Relaxed point defects in Ag2CdSnSe2S2 (C2)

Each is one defect in a periodic cell, named by the atoms that it adds and removes. Nearby atoms may have rearranged, and its site needn't be the most stable one. Unless it was free, the lattice is the bulk crystal's, which may come from another functional.

One interstitial H atom (Ag12Cd6HS12Se12Sn6, charge +1), loosely relaxed in HSE06:
49
Lattice="4.1672 -8.7172 5.3122 4.1672 8.7172 5.3122 -5.0877 0 10.513" pbc="T T T"
S 0.466 1.327 1.879
H 0.339 2.225 2.897
Ag 1.586 -3.036 3.763
Se -0.439 -1.439 4.543
Ag 1.981 3.316 4.48
Cd 4.145 0.005 5.339
Se 2.044 -4.293 6.039
Se 2.052 1.429 6.156
Ag -0.052 -0.192 6.819
S 4.773 -1.504 7.313
S -1.942 1.395 7.276
S 4.782 4.255 7.272
Sn 2.891 -2.851 7.937
Sn 2.906 2.939 8.015
S 1.048 4.341 8.611
S 1.026 -1.516 8.653
Ag -0.95 2.889 9.032
Ag -1.103 -2.814 9.141
Ag 5.685 -0.088 9.171
Se 3.683 -4.467 9.746
Se 3.709 1.507 9.927
Se -3.056 -1.248 9.95
Cd 1.571 -5.851 10.626
Cd 1.647 -0.001 10.62
Cd 1.65 5.793 10.63
Se -0.438 -4.273 11.257
Se 6.216 -1.476 11.338
Se -0.373 1.592 11.279
Ag 4.17 -3.154 11.972
Ag -2.329 0.104 12.139
Ag 4.217 2.832 12.126
S 2.275 -1.556 12.548
S 2.292 4.355 12.627
Sn 0.333 -8.658 13.24
Sn 0.351 -2.845 13.184
Sn 0.404 2.999 13.227
Sn 6.877 -0.089 13.311
S -1.41 4.49 13.769
S -1.535 -1.512 13.878
S 5.111 1.369 13.949
Ag 3.083 -0.105 14.423
Se 1.135 -4.328 15.082
Se 1.105 1.514 15.138
Cd -1.017 -5.698 15.679
Cd -0.871 5.846 15.878
Se 3.768 -1.396 16.623
Ag 1.652 -2.916 17.202
Ag 1.753 2.855 17.313
S 2.581 1.375 19.16

One interstitial H atom (Ag12Cd6HS12Se12Sn6, atomic moments summing to 0.7 μB), loosely relaxed in HSE06:
49
Lattice="4.1672 -8.7172 5.3122 4.1672 8.7172 5.3122 -5.0877 0 10.513" pbc="T T T"
S 0.673 1.766 1.9
Ag 1.391 -2.929 3.745
Ag 1.783 2.813 3.928
Se -0.542 -1.401 4.602
Cd 4.034 0.001 5.307
Cd 4.043 5.826 5.372
Se 2.028 -4.242 5.974
Se 1.99 1.465 6.119
Ag -0.009 -0.214 6.856
S -1.962 1.382 7.205
S 4.793 4.26 7.229
S 4.694 -1.502 7.269
Sn 2.846 -2.882 7.944
Sn 2.896 2.972 7.948
S 1.066 4.383 8.601
S 1 -1.537 8.71
Ag -1.035 3.051 8.779
Ag 5.72 -0.138 9.133
Ag -1.184 -2.767 9.218
Se 3.666 -4.479 9.731
Se 3.772 1.556 9.846
Se -3.188 -1.236 9.965
Cd 1.533 -5.861 10.511
Cd 1.734 0.057 10.571
Cd 1.639 5.808 10.665
Se -0.234 1.786 11.098
Se -0.459 -4.288 11.267
Se 6.067 -1.549 11.281
Ag -1.623 -0.189 11.801
H -3.761 0.75 11.791
Ag 4.064 -3.188 11.971
Ag 4.214 2.873 12.079
S 2.23 -1.516 12.526
S 2.283 4.381 12.677
Sn 0.307 -8.619 13.223
Sn 0.334 -2.838 13.174
Sn 6.955 0.03 13.191
Sn 0.402 3.005 13.231
S -1.601 -1.538 13.827
S -1.471 4.373 13.833
S 5.004 1.379 13.91
Ag 3.121 -0.172 14.449
Se 1.156 -4.234 15.095
Se 1.053 1.424 15.083
Cd -0.992 -5.634 15.659
Se 3.705 -1.432 16.679
Ag 1.715 2.794 17.217
Ag 1.611 -2.945 17.362
S 2.568 1.425 19.144

One interstitial H atom (Ag12Cd6HS12Se12Sn6, charge -1), loosely relaxed in HSE06:
49
Lattice="4.1672 -8.7172 5.3122 4.1672 8.7172 5.3122 -5.0877 0 10.513" pbc="T T T"
Ag 1.399 -2.92 3.863
Ag 1.602 2.91 4.037
Se -0.573 -1.351 4.522
Cd 4.077 -0.024 5.32
Cd 4.085 5.89 5.407
Se 2.05 -4.351 6.017
Se 2.033 1.45 6.125
Ag -0.048 -0.196 6.775
S 4.725 -1.546 7.29
S -1.962 1.42 7.273
S 4.797 4.294 7.287
Sn 3.048 -8.368 7.838
Sn 2.866 -2.926 7.942
Sn 2.917 2.962 7.961
S 1.049 -1.507 8.636
S 1.03 4.28 8.646
Ag -1.02 -2.892 9.089
Ag -1.083 2.939 9.076
Ag 5.796 -0.306 9.215
Se 3.871 1.525 9.812
Se 3.573 -4.423 9.853
Se -3.062 -1.385 9.855
Cd 1.468 -5.92 10.528
Cd 1.847 0.029 10.525
Cd 1.669 5.826 10.599
Se -0.179 1.582 11.209
Se -0.503 -4.3 11.273
Se 6.18 -1.473 11.48
H -2.595 2.787 11.782
Ag -2.155 -0.06 11.907
Ag 4.192 -3.115 12.055
Ag 4.218 2.733 12.146
S -3.614 2.02 12.197
S 2.25 -1.527 12.495
S 2.294 4.315 12.589
Sn 0.31 -2.786 13.12
Sn 0.342 -8.657 13.241
Sn 0.421 2.968 13.245
S -1.608 -1.515 13.838
S -1.438 4.343 13.915
S 5.009 1.275 13.973
Ag 3.09 -0.235 14.45
Se 1.118 -4.15 15.056
Se 1.09 1.431 15.143
Cd -0.939 -5.716 15.726
Se 3.726 -1.453 16.684
Ag 1.684 2.782 17.323
Ag 1.674 -2.983 17.409
S 2.587 1.363 19.194
